Relaxed structures from a DFT study of Ta(N(CH3)2)4 adsorbed on N-terminated ε-TaN(10-11)

They can include metastable forms and reference structures, such as a clean host or a free molecule. Learned potentials proposed many of the starting structures, and made any amorphous part.

A slab (C8H24N88Ta85), relaxed in rev-vdW-DF2 with the first 98 atoms held:
205
Lattice="14.9646 0 0 -5.2147 13.088 0 0 0 27.5" pbc="T T F"
N 11.251 1.442 6
N 1.955 3.312 6
N 7.623 5.182 6
N -1.673 7.051 6
N 3.996 8.921 6
N 9.664 10.791 6
N 0.368 12.661 6
Ta 7.607 0.112 6.553
Ta 13.276 1.981 6.553
Ta 3.98 3.851 6.553
Ta 9.648 5.721 6.553
Ta 0.352 7.59 6.553
Ta 6.02 9.46 6.553
Ta -3.276 11.33 6.553
N 3.023 0.073 6.961
Ta 1.599 1.541 6.961
N 8.692 1.943 6.961
Ta 7.267 3.411 6.961
N -0.604 3.812 6.961
Ta -2.029 5.281 6.961
N 5.064 5.682 6.961
Ta 3.64 7.15 6.961
N 10.732 7.552 6.961
Ta 9.308 9.02 6.961
N 1.436 9.422 6.961
Ta 0.012 10.89 6.961
N 7.105 11.291 6.961
Ta 5.68 12.76 6.961
Ta 4.886 1.101 7.369
Ta 10.555 2.971 7.369
Ta 1.259 4.841 7.369
Ta 6.927 6.711 7.369
Ta -2.369 8.58 7.369
Ta 3.3 10.45 7.369
Ta 8.968 12.32 7.369
N -0.182 1.239 7.922
N 5.487 3.109 7.922
N 11.155 4.979 7.922
N 1.859 6.848 7.922
N 7.527 8.718 7.922
N -1.769 10.588 7.922
N 3.9 12.457 7.922
N 6.716 0.673 8.447
N 12.385 2.542 8.447
N 3.089 4.412 8.447
N 8.757 6.282 8.447
N -0.539 8.151 8.447
N 5.129 10.021 8.447
N -4.167 11.891 8.447
Ta 8.741 1.212 9
Ta -0.555 3.081 9
Ta 5.113 4.951 9
Ta 10.782 6.821 9
Ta 1.486 8.69 9
Ta 7.154 10.56 9
Ta -2.142 12.43 9
Ta 12.029 0.772 9.408
N 4.157 1.173 9.408
Ta 2.733 2.641 9.408
N 9.826 3.043 9.408
Ta 8.401 4.511 9.408
N 0.529 4.912 9.408
Ta -0.895 6.381 9.408
N 6.198 6.782 9.408
Ta 4.773 8.251 9.408
N -3.098 8.652 9.408
Ta 10.442 10.12 9.408
N 2.57 10.521 9.408
Ta 1.146 11.99 9.408
N 8.239 12.391 9.408
Ta 0.352 0.332 9.816
Ta 6.02 2.201 9.816
Ta 11.689 4.071 9.816
Ta 2.393 5.941 9.816
Ta 8.061 7.811 9.816
Ta -1.235 9.68 9.816
Ta 4.433 11.55 9.816
N 10.248 0.469 10.369
N 0.952 2.339 10.369
N 6.62 4.209 10.369
N 12.289 6.078 10.369
N 2.993 7.948 10.369
N 8.661 9.818 10.369
N -0.635 11.688 10.369
N 7.85 1.772 10.894
N -1.446 3.642 10.894
N 4.223 5.512 10.894
N 9.891 7.382 10.894
N 0.595 9.251 10.894
N 6.263 11.121 10.894
N -3.033 12.991 10.894
Ta 4.206 0.442 11.447
Ta 9.875 2.312 11.447
Ta 0.579 4.181 11.447
Ta 6.247 6.051 11.447
Ta -3.049 7.921 11.447
Ta 2.619 9.79 11.447
Ta 8.288 11.66 11.447
Ta 3.875 3.735 11.843
Ta 0.249 7.475 11.847
N 7.328 7.882 11.848
N 14.592 0.396 11.858
Ta 13.177 1.866 11.853
N 5.296 2.272 11.859
N 10.956 4.136 11.857
Ta 9.541 5.609 11.856
N 1.669 6.014 11.852
Ta 5.907 9.344 11.853
N -1.96 9.742 11.857
Ta -3.371 11.214 11.85
N 3.713 11.609 11.86
Ta 2.299 13.083 11.854
Ta 1.488 1.43 12.266
Ta 7.168 3.307 12.275
Ta 12.819 5.168 12.266
Ta 3.536 7.065 12.278
Ta 9.194 8.907 12.258
Ta -0.099 10.775 12.266
Ta 5.57 12.648 12.264
N 11.39 1.576 12.795
N 2.095 3.446 12.787
N 7.75 5.32 12.802
N -1.537 7.179 12.794
N 4.127 9.047 12.819
N 9.808 10.927 12.791
N 0.508 12.789 12.792
N 3.302 0.954 13.333
N -0.326 4.699 13.337
N 5.344 6.579 13.324
N 11.014 8.438 13.331
N 1.721 10.3 13.341
N 7.386 12.18 13.329
N 8.976 2.842 13.382
Ta 5.366 1.6 13.922
Ta 11.053 3.472 13.935
Ta 1.756 5.343 13.923
Ta 7.404 7.182 13.926
Ta -1.883 9.081 13.932
Ta 3.815 10.926 13.925
Ta 9.46 12.826 13.933
Ta 6.974 10.374 14.247
Ta 8.563 1.017 14.258
N 0.761 1.557 14.32
Ta -0.737 2.904 14.271
N 6.416 3.398 14.294
Ta 4.973 4.805 14.311
N 12.092 5.291 14.325
Ta 10.59 6.644 14.259
N 2.791 7.161 14.296
Ta 1.291 8.496 14.258
N 8.476 9.028 14.278
N -0.821 10.898 14.323
Ta -2.322 12.248 14.269
N 4.851 12.759 14.315
Ta 11.96 0.734 14.592
Ta 2.661 2.622 14.593
Ta -0.979 6.343 14.591
Ta 10.37 10.089 14.588
Ta 1.072 11.95 14.592
Ta 8.281 4.466 14.723
Ta 4.757 8.093 14.762
N 6.803 0.685 15.146
N 3.173 4.453 15.137
N 5.247 10.025 15.121
N 12.472 2.562 15.161
N 8.832 6.364 15.151
N -0.458 8.169 15.159
N -4.078 11.913 15.154
H 8.307 8.669 16.467
H 6.736 2.575 16.785
Ta 6.337 6.086 16.815
H 3.025 6.236 16.789
H 4.88 3.217 16.893
N 7.925 4.352 16.868
N 4.614 7.664 16.912
H 2.496 7.936 16.99
H 8.396 2.34 17.349
C 3.257 7.186 17.282
C 7.529 3.026 17.384
H 9.497 5.716 17.376
H 9.938 3.986 17.478
C 8.356 8.445 17.535
H 5.838 9.308 17.519
H 4.092 9.601 17.643
C 9.134 4.723 17.654
C 4.575 3.676 17.84
H 3.472 3.776 17.813
H 9.412 8.243 17.808
C 4.883 8.841 17.774
N 7.525 7.302 17.856
N 5.186 4.982 18.051
H 8.034 9.336 18.111
H 7.201 3.105 18.437
H 3.175 7.068 18.372
H 4.838 2.98 18.661
H 8.895 4.706 18.733
H 4.892 8.542 18.839
C 7.585 7.058 19.298
C 4.777 5.46 19.37
H 3.692 5.318 19.52
H 5.002 6.522 19.518
H 7.147 6.092 19.576
H 8.643 7.038 19.621
H 7.076 7.861 19.866
H 5.293 4.885 20.165

A slab (C8H24N88Ta85), relaxed in rev-vdW-DF2 with the first 98 atoms held:
205
Lattice="14.9646 0 0 -5.2147 13.088 0 0 0 27.5" pbc="T T F"
N 11.251 1.442 6
N 1.955 3.312 6
N 7.623 5.182 6
N -1.673 7.051 6
N 3.996 8.921 6
N 9.664 10.791 6
N 0.368 12.661 6
Ta 7.607 0.112 6.553
Ta 13.276 1.981 6.553
Ta 3.98 3.851 6.553
Ta 9.648 5.721 6.553
Ta 0.352 7.59 6.553
Ta 6.02 9.46 6.553
Ta -3.276 11.33 6.553
N 3.023 0.073 6.961
Ta 1.599 1.541 6.961
N 8.692 1.943 6.961
Ta 7.267 3.411 6.961
N -0.604 3.812 6.961
Ta -2.029 5.281 6.961
N 5.064 5.682 6.961
Ta 3.64 7.15 6.961
N 10.732 7.552 6.961
Ta 9.308 9.02 6.961
N 1.436 9.422 6.961
Ta 0.012 10.89 6.961
N 7.105 11.291 6.961
Ta 5.68 12.76 6.961
Ta 4.886 1.101 7.369
Ta 10.555 2.971 7.369
Ta 1.259 4.841 7.369
Ta 6.927 6.711 7.369
Ta -2.369 8.58 7.369
Ta 3.3 10.45 7.369
Ta 8.968 12.32 7.369
N -0.182 1.239 7.922
N 5.487 3.109 7.922
N 11.155 4.979 7.922
N 1.859 6.848 7.922
N 7.527 8.718 7.922
N -1.769 10.588 7.922
N 3.9 12.457 7.922
N 6.716 0.673 8.447
N 12.385 2.542 8.447
N 3.089 4.412 8.447
N 8.757 6.282 8.447
N -0.539 8.151 8.447
N 5.129 10.021 8.447
N -4.167 11.891 8.447
Ta 8.741 1.212 9
Ta -0.555 3.081 9
Ta 5.113 4.951 9
Ta 10.782 6.821 9
Ta 1.486 8.69 9
Ta 7.154 10.56 9
Ta -2.142 12.43 9
Ta 12.029 0.772 9.408
N 4.157 1.173 9.408
Ta 2.733 2.641 9.408
N 9.826 3.043 9.408
Ta 8.401 4.511 9.408
N 0.529 4.912 9.408
Ta -0.895 6.381 9.408
N 6.198 6.782 9.408
Ta 4.773 8.251 9.408
N -3.098 8.652 9.408
Ta 10.442 10.12 9.408
N 2.57 10.521 9.408
Ta 1.146 11.99 9.408
N 8.239 12.391 9.408
Ta 0.352 0.332 9.816
Ta 6.02 2.201 9.816
Ta 11.689 4.071 9.816
Ta 2.393 5.941 9.816
Ta 8.061 7.811 9.816
Ta -1.235 9.68 9.816
Ta 4.433 11.55 9.816
N 10.248 0.469 10.369
N 0.952 2.339 10.369
N 6.62 4.209 10.369
N 12.289 6.078 10.369
N 2.993 7.948 10.369
N 8.661 9.818 10.369
N -0.635 11.688 10.369
N 7.85 1.772 10.894
N -1.446 3.642 10.894
N 4.223 5.512 10.894
N 9.891 7.382 10.894
N 0.595 9.251 10.894
N 6.263 11.121 10.894
N -3.033 12.991 10.894
Ta 4.206 0.442 11.447
Ta 9.875 2.312 11.447
Ta 0.579 4.181 11.447
Ta 6.247 6.051 11.447
Ta -3.049 7.921 11.447
Ta 2.619 9.79 11.447
Ta 8.288 11.66 11.447
Ta 3.881 3.735 11.848
Ta 0.253 7.475 11.849
N 7.327 7.884 11.839
N 14.593 0.395 11.859
Ta 13.18 1.867 11.852
N 5.298 2.265 11.859
N 10.954 4.142 11.858
Ta 9.534 5.612 11.864
N 1.672 6.013 11.857
Ta 5.911 9.346 11.85
N -1.963 9.742 11.858
Ta -3.373 11.214 11.852
N 3.713 11.611 11.857
Ta 2.298 13.082 11.852
Ta 1.489 1.43 12.267
Ta 7.165 3.303 12.268
Ta 12.819 5.173 12.268
Ta 3.536 7.064 12.28
Ta 9.196 8.902 12.258
Ta -0.102 10.774 12.267
Ta 5.571 12.652 12.262
N 11.392 1.581 12.792
N 2.099 3.449 12.791
N 7.741 5.321 12.803
N -1.534 7.181 12.793
N 4.13 9.05 12.815
N 9.806 10.923 12.793
N 0.508 12.784 12.792
N 3.303 0.954 13.336
N -0.326 4.701 13.34
N 5.341 6.561 13.342
N 11.013 8.422 13.342
N 1.721 10.298 13.339
N 7.387 12.188 13.326
N 8.977 2.84 13.37
Ta 5.373 1.591 13.926
Ta 11.049 3.483 13.934
Ta 1.759 5.346 13.928
Ta 7.393 7.192 13.913
Ta -1.886 9.077 13.932
Ta 3.818 10.931 13.919
Ta 9.46 12.825 13.935
Ta 6.997 10.385 14.241
Ta 8.562 1.015 14.256
N 0.766 1.554 14.323
Ta -0.73 2.906 14.273
N 6.435 3.382 14.296
Ta 4.98 4.773 14.307
N 12.07 5.318 14.321
Ta 10.542 6.639 14.278
N 2.804 7.171 14.308
Ta 1.296 8.499 14.264
N 8.48 9.018 14.283
N -0.826 10.896 14.322
Ta -2.325 12.247 14.272
N 4.852 12.765 14.312
Ta 11.958 0.746 14.59
Ta 2.66 2.615 14.594
Ta -0.977 6.347 14.594
Ta 10.355 10.085 14.595
Ta 1.075 11.942 14.591
Ta 8.289 4.448 14.693
Ta 4.78 8.13 14.737
N 6.806 0.676 15.146
N 3.195 4.444 15.142
N 5.266 10.052 15.106
N 12.474 2.576 15.158
N 8.741 6.381 15.242
N -0.458 8.172 15.161
N -4.08 11.909 15.157
H 9.433 8.153 16.463
Ta 6.796 6.294 16.791
H 3.115 6.378 16.758
N 4.79 7.709 16.844
H 6.557 2.904 16.882
N 8.103 4.377 16.851
H 8.211 2.263 17.009
H 9.882 5.5 17.232
C 7.545 3.091 17.317
H 3.927 4.675 17.297
H 2.745 8.032 17.302
H 10.078 3.73 17.352
C 3.49 7.215 17.353
C 9.129 8.34 17.501
H 6.068 9.32 17.451
C 9.394 4.573 17.557
H 8.937 9.423 17.641
H 4.326 9.652 17.582
C 5.102 8.877 17.71
N 7.943 7.566 17.835
C 4.494 4.53 18.218
N 5.751 5.272 18.217
H 9.971 8.065 18.165
H 4.707 3.445 18.307
H 7.481 3.053 18.414
H 3.583 6.912 18.408
H 9.23 4.623 18.65
H 5.1 8.565 18.768
H 3.859 4.804 19.083
C 7.631 7.852 19.242
H 7.551 8.943 19.394
C 6.413 4.992 19.491
H 7.473 5.277 19.489
H 6.687 7.402 19.557
H 6.344 3.923 19.758
H 8.441 7.481 19.897
H 5.915 5.551 20.309

A slab (C8H24N88Ta85), relaxed in rev-vdW-DF2 with the first 98 atoms held:
205
Lattice="14.9646 0 0 -5.2147 13.088 0 0 0 27.5" pbc="T T F"
N 11.251 1.442 6
N 1.955 3.312 6
N 7.623 5.182 6
N -1.673 7.051 6
N 3.996 8.921 6
N 9.664 10.791 6
N 0.368 12.661 6
Ta 7.607 0.112 6.553
Ta 13.276 1.981 6.553
Ta 3.98 3.851 6.553
Ta 9.648 5.721 6.553
Ta 0.352 7.59 6.553
Ta 6.02 9.46 6.553
Ta -3.276 11.33 6.553
N 3.023 0.073 6.961
Ta 1.599 1.541 6.961
N 8.692 1.943 6.961
Ta 7.267 3.411 6.961
N -0.604 3.812 6.961
Ta -2.029 5.281 6.961
N 5.064 5.682 6.961
Ta 3.64 7.15 6.961
N 10.732 7.552 6.961
Ta 9.308 9.02 6.961
N 1.436 9.422 6.961
Ta 0.012 10.89 6.961
N 7.105 11.291 6.961
Ta 5.68 12.76 6.961
Ta 4.886 1.101 7.369
Ta 10.555 2.971 7.369
Ta 1.259 4.841 7.369
Ta 6.927 6.711 7.369
Ta -2.369 8.58 7.369
Ta 3.3 10.45 7.369
Ta 8.968 12.32 7.369
N -0.182 1.239 7.922
N 5.487 3.109 7.922
N 11.155 4.979 7.922
N 1.859 6.848 7.922
N 7.527 8.718 7.922
N -1.769 10.588 7.922
N 3.9 12.457 7.922
N 6.716 0.673 8.447
N 12.385 2.542 8.447
N 3.089 4.412 8.447
N 8.757 6.282 8.447
N -0.539 8.151 8.447
N 5.129 10.021 8.447
N -4.167 11.891 8.447
Ta 8.741 1.212 9
Ta -0.555 3.081 9
Ta 5.113 4.951 9
Ta 10.782 6.821 9
Ta 1.486 8.69 9
Ta 7.154 10.56 9
Ta -2.142 12.43 9
Ta 12.029 0.772 9.408
N 4.157 1.173 9.408
Ta 2.733 2.641 9.408
N 9.826 3.043 9.408
Ta 8.401 4.511 9.408
N 0.529 4.912 9.408
Ta -0.895 6.381 9.408
N 6.198 6.782 9.408
Ta 4.773 8.251 9.408
N -3.098 8.652 9.408
Ta 10.442 10.12 9.408
N 2.57 10.521 9.408
Ta 1.146 11.99 9.408
N 8.239 12.391 9.408
Ta 0.352 0.332 9.816
Ta 6.02 2.201 9.816
Ta 11.689 4.071 9.816
Ta 2.393 5.941 9.816
Ta 8.061 7.811 9.816
Ta -1.235 9.68 9.816
Ta 4.433 11.55 9.816
N 10.248 0.469 10.369
N 0.952 2.339 10.369
N 6.62 4.209 10.369
N 12.289 6.078 10.369
N 2.993 7.948 10.369
N 8.661 9.818 10.369
N -0.635 11.688 10.369
N 7.85 1.772 10.894
N -1.446 3.642 10.894
N 4.223 5.512 10.894
N 9.891 7.382 10.894
N 0.595 9.251 10.894
N 6.263 11.121 10.894
N -3.033 12.991 10.894
Ta 4.206 0.442 11.447
Ta 9.875 2.312 11.447
Ta 0.579 4.181 11.447
Ta 6.247 6.051 11.447
Ta -3.049 7.921 11.447
Ta 2.619 9.79 11.447
Ta 8.288 11.66 11.447
Ta 13.176 1.863 11.846
N 5.293 2.264 11.847
Ta 5.92 9.344 11.847
Ta 2.302 13.084 11.844
N 14.596 0.4 11.858
Ta 3.877 3.735 11.854
N 10.966 4.131 11.855
Ta 9.555 5.605 11.851
N 1.666 6.007 11.857
Ta 0.251 7.476 11.852
N 7.337 7.878 11.857
N -1.974 9.748 11.862
Ta -3.382 11.224 11.871
N 3.711 11.61 11.854
Ta 1.488 1.431 12.273
Ta 7.157 3.301 12.262
Ta 12.825 5.169 12.264
Ta 3.526 7.04 12.265
Ta 9.198 8.921 12.275
Ta -0.099 10.779 12.268
Ta 5.565 12.649 12.262
N 11.392 1.575 12.792
N 2.086 3.454 12.788
N 7.764 5.314 12.791
N -1.537 7.191 12.795
N 4.135 9.053 12.793
N 9.788 10.927 12.815
N 0.519 12.793 12.78
N 8.975 2.832 13.333
N -0.326 4.7 13.33
N 5.342 6.569 13.333
N 1.723 10.312 13.33
N 7.376 12.179 13.316
N 3.321 0.939 13.382
N 11.009 8.448 13.396
Ta 5.391 1.612 13.907
Ta 11.048 3.468 13.935
Ta 1.752 5.348 13.931
Ta 7.407 7.214 13.928
Ta -1.88 9.086 13.942
Ta 3.79 10.952 13.931
Ta 9.426 12.825 13.924
Ta 6.957 10.39 14.248
Ta 8.57 1.034 14.262
N 0.744 1.558 14.301
Ta -0.745 2.906 14.268
N 6.44 3.433 14.317
Ta 4.934 4.774 14.269
N 12.113 5.279 14.326
Ta 10.601 6.61 14.25
N 2.799 7.168 14.321
Ta 1.305 8.522 14.271
N 8.434 9.012 14.293
N -0.78 10.884 14.332
N 4.849 12.768 14.323
Ta -2.251 12.236 14.358
Ta 11.957 0.731 14.588
Ta 2.677 2.615 14.599
Ta 8.329 4.477 14.587
Ta -0.961 6.345 14.588
Ta 4.695 8.22 14.594
Ta 1.092 11.965 14.584
Ta 10.309 10.026 14.662
N 6.812 0.722 15.143
N 8.843 6.304 15.148
N 12.474 2.559 15.165
N 3.184 4.45 15.155
N -0.451 8.174 15.159
N 5.213 10.046 15.161
N -4.163 11.982 15.299
H 3.564 1.795 16.376
H 1.748 1.268 16.501
N -2 12.807 16.604
H -0.909 9.798 16.841
C 2.779 1.097 16.857
H 7.795 9.382 16.932
N 9.88 9.825 16.874
H -0.174 11.736 16.862
H 14.144 0.252 16.979
H 5.184 0.431 16.997
H 9.506 7.735 16.992
H 8.185 11.126 16.955
H 11.233 8.202 17.111
Ta -3.712 11.485 17.175
C -0.674 12.655 17.224
C 8.503 10.139 17.32
C 10.21 8.48 17.398
H 2.812 1.371 17.929
C -1.22 9.62 17.875
C 14.419 0.444 18.031
H -1.386 8.53 17.971
H -0.289 1.516 18.12
N -2.431 10.348 18.198
H -0.756 12.549 18.323
H 8.441 10.127 18.426
H 10.125 8.463 18.5
N -4.638 12.692 18.454
H -0.395 9.89 18.564
H 13.53 0.253 18.662
C -2.877 10.01 19.551
H -2.906 8.914 19.682
H -3.89 10.389 19.76
C -4.247 13.009 19.823
H 1.111 1.012 19.93
H -3.306 12.519 20.101
H -2.188 10.421 20.314
H -5.03 12.706 20.545

A slab (C8H24N88Ta85), relaxed in rev-vdW-DF2 with the first 98 atoms held:
205
Lattice="14.9646 0 0 -5.2147 13.088 0 0 0 27.5" pbc="T T F"
N 11.251 1.442 6
N 1.955 3.312 6
N 7.623 5.182 6
N -1.673 7.051 6
N 3.996 8.921 6
N 9.664 10.791 6
N 0.368 12.661 6
Ta 7.607 0.112 6.553
Ta 13.276 1.981 6.553
Ta 3.98 3.851 6.553
Ta 9.648 5.721 6.553
Ta 0.352 7.59 6.553
Ta 6.02 9.46 6.553
Ta -3.276 11.33 6.553
N 3.023 0.073 6.961
Ta 1.599 1.541 6.961
N 8.692 1.943 6.961
Ta 7.267 3.411 6.961
N -0.604 3.812 6.961
Ta -2.029 5.281 6.961
N 5.064 5.682 6.961
Ta 3.64 7.15 6.961
N 10.732 7.552 6.961
Ta 9.308 9.02 6.961
N 1.436 9.422 6.961
Ta 0.012 10.89 6.961
N 7.105 11.291 6.961
Ta 5.68 12.76 6.961
Ta 4.886 1.101 7.369
Ta 10.555 2.971 7.369
Ta 1.259 4.841 7.369
Ta 6.927 6.711 7.369
Ta -2.369 8.58 7.369
Ta 3.3 10.45 7.369
Ta 8.968 12.32 7.369
N -0.182 1.239 7.922
N 5.487 3.109 7.922
N 11.155 4.979 7.922
N 1.859 6.848 7.922
N 7.527 8.718 7.922
N -1.769 10.588 7.922
N 3.9 12.457 7.922
N 6.716 0.673 8.447
N 12.385 2.542 8.447
N 3.089 4.412 8.447
N 8.757 6.282 8.447
N -0.539 8.151 8.447
N 5.129 10.021 8.447
N -4.167 11.891 8.447
Ta 8.741 1.212 9
Ta -0.555 3.081 9
Ta 5.113 4.951 9
Ta 10.782 6.821 9
Ta 1.486 8.69 9
Ta 7.154 10.56 9
Ta -2.142 12.43 9
Ta 12.029 0.772 9.408
N 4.157 1.173 9.408
Ta 2.733 2.641 9.408
N 9.826 3.043 9.408
Ta 8.401 4.511 9.408
N 0.529 4.912 9.408
Ta -0.895 6.381 9.408
N 6.198 6.782 9.408
Ta 4.773 8.251 9.408
N -3.098 8.652 9.408
Ta 10.442 10.12 9.408
N 2.57 10.521 9.408
Ta 1.146 11.99 9.408
N 8.239 12.391 9.408
Ta 0.352 0.332 9.816
Ta 6.02 2.201 9.816
Ta 11.689 4.071 9.816
Ta 2.393 5.941 9.816
Ta 8.061 7.811 9.816
Ta -1.235 9.68 9.816
Ta 4.433 11.55 9.816
N 10.248 0.469 10.369
N 0.952 2.339 10.369
N 6.62 4.209 10.369
N 12.289 6.078 10.369
N 2.993 7.948 10.369
N 8.661 9.818 10.369
N -0.635 11.688 10.369
N 7.85 1.772 10.894
N -1.446 3.642 10.894
N 4.223 5.512 10.894
N 9.891 7.382 10.894
N 0.595 9.251 10.894
N 6.263 11.121 10.894
N -3.033 12.991 10.894
Ta 4.206 0.442 11.447
Ta 9.875 2.312 11.447
Ta 0.579 4.181 11.447
Ta 6.247 6.051 11.447
Ta -3.049 7.921 11.447
Ta 2.619 9.79 11.447
Ta 8.288 11.66 11.447
Ta 7.495 0 11.848
Ta 0.253 7.473 11.848
Ta -3.373 11.213 11.848
N 3.7 11.63 11.829
N 14.588 0.393 11.859
Ta 13.178 1.865 11.853
N 5.299 2.263 11.859
Ta 3.885 3.734 11.853
N 10.965 4.135 11.859
Ta 9.55 5.606 11.853
N 1.67 6.003 11.855
N 7.328 7.88 11.858
Ta 5.909 9.352 11.866
N -1.953 9.751 11.86
Ta 1.487 1.425 12.269
Ta 7.157 3.304 12.262
Ta 12.824 5.168 12.266
Ta 3.535 7.044 12.268
Ta 9.194 8.909 12.266
Ta -0.09 10.803 12.283
Ta 5.573 12.648 12.253
N 11.394 1.579 12.794
N 2.096 3.436 12.793
N 7.762 5.321 12.792
N -1.53 7.184 12.792
N 4.113 9.06 12.807
N 9.805 10.92 12.791
N 0.502 12.789 12.818
N 3.308 0.949 13.342
N 8.972 2.843 13.326
N -0.327 4.691 13.336
N 11.012 8.438 13.339
N 1.719 10.301 13.347
N 5.343 6.585 13.375
N 7.387 12.156 13.354
Ta 5.402 1.581 13.923
Ta 11.05 3.472 13.936
Ta 1.746 5.328 13.924
Ta 7.415 7.221 13.936
Ta -1.871 9.084 13.932
Ta 3.765 10.953 13.888
Ta 9.452 12.814 13.932
Ta 8.583 1.042 14.24
N 0.763 1.547 14.322
Ta -0.738 2.895 14.273
N 6.44 3.414 14.316
Ta 4.939 4.76 14.263
N 12.099 5.29 14.323
Ta 10.604 6.644 14.274
N 2.794 7.128 14.292
Ta 1.324 8.498 14.278
N 8.449 9.05 14.315
Ta 6.919 10.361 14.265
N -0.82 10.906 14.306
Ta -2.328 12.235 14.264
N 4.848 12.77 14.253
Ta 11.93 0.727 14.616
Ta 2.665 2.599 14.594
Ta 8.325 4.487 14.59
Ta -0.972 6.343 14.593
Ta 10.363 10.086 14.591
Ta 4.632 8.197 14.675
Ta 1.177 11.876 14.733
N 6.853 0.701 15.117
N 12.472 2.559 15.154
N 3.183 4.428 15.154
N 8.842 6.318 15.158
N -0.435 8.166 15.151
N -4.084 11.912 15.16
N 5.11 10.153 15.286
H 6.482 11.633 16.351
H 11.21 0.268 16.773
N 4.234 8.221 16.819
H -0.133 9.66 16.819
Ta 3.502 10.338 16.824
N 1.24 11.323 16.84
H -0.886 11.266 16.932
H 2.253 7.453 16.984
H 3.527 6.223 17.061
C 6.037 12.275 17.125
H 6.265 8.775 17.21
C -0.026 10.656 17.262
H 7.385 0.067 17.445
H 5.919 7.038 17.381
C 3.266 7.25 17.366
N 4.731 11.821 17.527
H 5.624 0.048 17.588
C 5.515 8.05 17.556
C 1.321 12.524 17.714
H 6.743 12.296 17.975
H 9.417 0.638 18.309
H -0.089 10.592 18.355
H 3.246 7.308 18.465
H 5.357 8.178 18.638
H 1.101 8.982 18.581
C 4.343 12.685 18.657
N 3.006 9.903 18.782
H 1.388 12.215 18.771
H 3.423 12.344 19.131
C 1.793 9.33 19.352
H 5.145 12.699 19.418
H 4.982 10.286 19.485
C 4.012 9.925 19.844
H 2.043 8.455 19.982
H 1.264 10.048 20.011
H 4.155 8.919 20.284
H 3.684 10.583 20.674
